Relaxed point defects in CoRh2 (Immm)

Each is one defect in a periodic cell, named by the atoms that it adds and removes. Nearby atoms may have rearranged, and its site needn't be the most stable one. Unless it was free, the lattice is the bulk crystal's, which may come from another functional.

One interstitial H atom (Co5HRh10, net moment 19.2 μB), relaxed in r2SCAN with the lattice free:
16
Lattice="5.3548 3.7087 0 1.3393 5.5622 4.0337 -1.3393 -5.5622 4.0337" pbc="T T T"
Rh 1.371 1.848 1.302
Rh 4.047 1.842 1.3
Rh 0.053 -0.001 2.695
Rh 2.71 0 2.717
Rh 2.689 3.698 2.695
Co 1.378 -1.863 4.025
Co 1.371 1.848 4.025
Co 4.051 1.783 4.025
H 4.048 3.702 4.025
Co 1.364 5.559 4.025
Co 4.046 5.622 4.025
Rh 2.71 0 5.334
Rh 0.053 -0.001 5.356
Rh 2.689 3.698 5.356
Rh 1.371 1.848 6.749
Rh 4.047 1.842 6.75
